Relaxed structures from a DFT study of PH3 adsorbed on Ru(0001)

They can include metastable forms and reference structures, such as a clean host or a free molecule. Learned potentials proposed many of the starting structures, and made any amorphous part.

A slab (H3PRu64), relaxed in rev-vdW-DF2 with the first 32 atoms held:
68
Lattice="10.8425 0 0 -5.4212 9.3898 0 0 0 22.5" pbc="T T F"
Ru 0 1.565 6
Ru 2.711 1.565 6
Ru 5.421 1.565 6
Ru 8.132 1.565 6
Ru -1.355 3.912 6
Ru 1.355 3.912 6
Ru 4.066 3.912 6
Ru 6.777 3.912 6
Ru -2.711 6.26 6
Ru 0 6.26 6
Ru 2.711 6.26 6
Ru 5.421 6.26 6
Ru -4.066 8.607 6
Ru -1.355 8.607 6
Ru 1.355 8.607 6
Ru 4.066 8.607 6
Ru 1.355 0.783 8.138
Ru 4.066 0.783 8.138
Ru 6.777 0.783 8.138
Ru 9.487 0.783 8.138
Ru 0 3.13 8.138
Ru 2.711 3.13 8.138
Ru 5.421 3.13 8.138
Ru 8.132 3.13 8.138
Ru -1.355 5.477 8.138
Ru 1.355 5.477 8.138
Ru 4.066 5.477 8.138
Ru 6.777 5.477 8.138
Ru -2.711 7.825 8.138
Ru 0 7.825 8.138
Ru 2.711 7.825 8.138
Ru 5.421 7.825 8.138
Ru 0.006 1.56 10.274
Ru 2.717 1.559 10.274
Ru 5.422 1.565 10.259
Ru 8.144 1.564 10.259
Ru -1.349 3.908 10.274
Ru 1.362 3.908 10.269
Ru 4.074 3.909 10.274
Ru 6.784 3.904 10.263
Ru -2.706 6.257 10.268
Ru 0.007 6.257 10.274
Ru 2.718 6.258 10.274
Ru 5.43 6.257 10.269
Ru -4.059 8.602 10.269
Ru -1.344 8.605 10.264
Ru 1.362 8.597 10.259
Ru 4.069 8.606 10.264
Ru 1.357 0.777 12.333
Ru 4.048 0.78 12.329
Ru 9.512 0.78 12.329
Ru 0.001 3.126 12.334
Ru 2.717 3.126 12.333
Ru 5.414 3.147 12.329
Ru 8.147 3.148 12.33
Ru -1.356 5.478 12.332
Ru 1.359 5.479 12.334
Ru 4.072 5.478 12.333
Ru 6.779 5.468 12.334
Ru -2.701 7.828 12.334
Ru -0.008 7.803 12.33
Ru 2.725 7.805 12.329
Ru 5.418 7.826 12.334
Ru 6.78 0.781 12.407
P 6.783 0.784 14.712
H 5.734 1.439 15.418
H 7.877 1.364 15.415
H 1.319 8.936 15.415

A slab (H3PRu64), relaxed in rev-vdW-DF2 with the first 32 atoms held:
68
Lattice="10.8425 0 0 -5.4212 9.3898 0 0 0 22.5" pbc="T T F"
Ru 0 1.565 6
Ru 2.711 1.565 6
Ru 5.421 1.565 6
Ru 8.132 1.565 6
Ru -1.355 3.912 6
Ru 1.355 3.912 6
Ru 4.066 3.912 6
Ru 6.777 3.912 6
Ru -2.711 6.26 6
Ru 0 6.26 6
Ru 2.711 6.26 6
Ru 5.421 6.26 6
Ru -4.066 8.607 6
Ru -1.355 8.607 6
Ru 1.355 8.607 6
Ru 4.066 8.607 6
Ru 1.355 0.783 8.138
Ru 4.066 0.783 8.138
Ru 6.777 0.783 8.138
Ru 9.487 0.783 8.138
Ru 0 3.13 8.138
Ru 2.711 3.13 8.138
Ru 5.421 3.13 8.138
Ru 8.132 3.13 8.138
Ru -1.355 5.477 8.138
Ru 1.355 5.477 8.138
Ru 4.066 5.477 8.138
Ru 6.777 5.477 8.138
Ru -2.711 7.825 8.138
Ru 0 7.825 8.138
Ru 2.711 7.825 8.138
Ru 5.421 7.825 8.138
Ru 2.725 1.563 10.244
Ru 8.125 1.569 10.241
Ru 5.428 6.246 10.241
Ru 0.007 1.563 10.259
Ru 5.432 1.56 10.255
Ru -1.347 3.904 10.272
Ru 1.364 3.903 10.27
Ru 4.068 3.908 10.269
Ru 6.786 3.911 10.262
Ru -2.707 6.256 10.265
Ru 0.008 6.254 10.262
Ru 2.722 6.256 10.268
Ru -4.064 8.601 10.273
Ru -1.353 8.608 10.275
Ru 1.365 8.607 10.271
Ru 4.075 8.604 10.259
Ru 4.105 0.783 12.339
Ru 6.739 0.77 12.346
Ru 2.709 3.14 12.324
Ru 5.418 3.123 12.319
Ru 0.024 3.167 12.335
Ru 8.123 3.168 12.345
Ru -1.359 5.475 12.324
Ru 1.365 5.477 12.322
Ru 4.044 5.46 12.347
Ru 6.81 5.451 12.345
Ru -2.658 7.795 12.346
Ru 0.013 7.818 12.327
Ru 2.683 7.798 12.329
Ru 1.331 0.779 12.426
Ru 9.515 0.768 12.398
Ru 5.4 7.841 12.428
H 2.749 0.066 13.408
H 8.164 1.555 13.387
H 5.454 6.253 13.405
P 10.805 0.01 14.165
